Relaxed crystal structures

LaDyAl2O6 (R32), relaxed in r2SCAN:
{"group": "R32", "cell": {"a": 5.317, "c": 12.891}, "sites": [["La", "3a", 0, 0, 0], ["Dy", "3b", 0, 0, 0.5], ["Al", "6c", 0, 0, 0.2502], ["O", "9d", 0.5466, 0, 0], ["O", "9e", 0.4306, 0, 0.5]]}

DyBO3 (R-3c), relaxed in r2SCAN:
{"group": "R-3c", "cell": {"a": 4.972, "c": 16.612}, "sites": [["Dy", "6b", 0, 0, 0], ["B", "6a", 0, 0, 0.25], ["O", "18e", 0.2772, 0, 0.25]]}

Ca3Dy2Ge3O12 (Ia-3d), relaxed in r2SCAN:
{"group": "Ia-3d", "cell": {"a": 12.816}, "sites": [["Ca", "24c", 0.125, 0, 0.25], ["Dy", "16a", 0, 0, 0], ["Ge", "24d", 0.375, 0, 0.25], ["O", "96h", 0.9639, 0.0565, 0.161]]}

NaDyTi2O6 (Pmn21), relaxed in r2SCAN:
{"group": "Pmn2_1", "cell": {"a": 7.559, "b": 5.485, "c": 5.283}, "sites": [["Dy", "2a", 0, 0.8205, 0.488], ["Na", "2a", 0, 0.2833, 0.0078], ["Ti", "4b", 0.7473, 0.7347, -0.0088], ["O", "2a", 0, 0.2269, 0.5819], ["O", "2a", 0, 0.7247, 0.906], ["O", "4b", 0.2898, 0.961, 0.7237], ["O", "4b", 0.1987, 0.5556, 0.3138]]}

Na2DyReO6 (P21/c), relaxed in r2SCAN:
{"group": "P2_1/n", "cell": {"a": 5.545, "b": 5.692, "c": 7.946, "beta": 89.7}, "sites": [["Re", "2a", 0, 0, 0], ["Dy", "2d", 0, 0, 0.5], ["Na", "4e", 0.5104, 0.9582, 0.2489], ["O", "4e", 0.0914, 0.0289, 0.2259], ["O", "4e", 0.7267, 0.1828, 0.0446], ["O", "4e", 0.1772, 0.272, 0.9485]]}

K2DyReO6 (Fm-3m), relaxed in PBE0:
{"group": "Fm-3m", "cell": {"a": 8.235}, "sites": [["Re", "4a", 0, 0, 0], ["Dy", "4b", 0.5, 0.5, 0.5], ["K", "8c", 0.25, 0.25, 0.25], ["O", "24e", 0.2264, 0, 0]]}

LaDyAl2O6 (Pmn21), relaxed in r2SCAN:
{"group": "Pmn2_1", "cell": {"a": 7.486, "b": 5.331, "c": 5.296}, "sites": [["Dy", "2a", 0, 0.7908, 0.494], ["La", "2a", 0, 0.2662, 0.0081], ["Al", "4b", 0.7503, 0.7463, 0.0057], ["O", "2a", 0, 0.2318, 0.5586], ["O", "2a", 0, 0.7429, 0.9251], ["O", "4b", 0.2811, 0.9825, 0.7392], ["O", "4b", 0.2095, 0.5348, 0.2914]]}

Na2DyReO6 (P21/c), relaxed in PBE0:
{"group": "P2_1/n", "cell": {"a": 5.562, "b": 5.69, "c": 7.959, "beta": 89.73}, "sites": [["Re", "2a", 0, 0, 0], ["Dy", "2d", 0, 0, 0.5], ["Na", "4e", 0.5087, 0.9636, 0.2491], ["O", "4e", 0.086, 0.0257, 0.2252], ["O", "4e", 0.7305, 0.1843, 0.042], ["O", "4e", 0.1794, 0.2686, 0.9518]]}

Ca2DyTaO6 (P21/c), relaxed in r2SCAN:
{"group": "P2_1/n", "cell": {"a": 5.584, "b": 5.815, "c": 8.049, "beta": 89.92}, "sites": [["Ta", "2a", 0, 0, 0], ["Dy", "2d", 0, 0, 0.5], ["Ca", "4e", 0.515, 0.946, 0.2466], ["O", "4e", 0.1132, 0.0484, 0.2332], ["O", "4e", 0.7108, 0.1834, 0.0547], ["O", "4e", 0.1782, 0.2851, 0.9342]]}

Na2DyTcO6 (P21/c), relaxed in r2SCAN:
{"group": "P2_1/n", "cell": {"a": 5.53, "b": 5.685, "c": 7.928, "beta": 89.59}, "sites": [["Tc", "2a", 0, 0, 0], ["Dy", "2d", 0, 0, 0.5], ["Na", "4e", 0.5115, 0.9557, 0.249], ["O", "4e", 0.0928, 0.0297, 0.2258], ["O", "4e", 0.7263, 0.1823, 0.0455], ["O", "4e", 0.1767, 0.2724, 0.9473]]}

Dy2Ti2O7 (Fd-3m), relaxed in r2SCAN:
{"group": "Fd-3m", "origin": 2, "cell": {"a": 10.085}, "sites": [["Dy", "16d", 0.5, 0.5, 0.5], ["Ti", "16c", 0, 0, 0], ["O", "48f", 0.3301, 0.125, 0.125], ["O", "8b", 0.375, 0.375, 0.375]]}
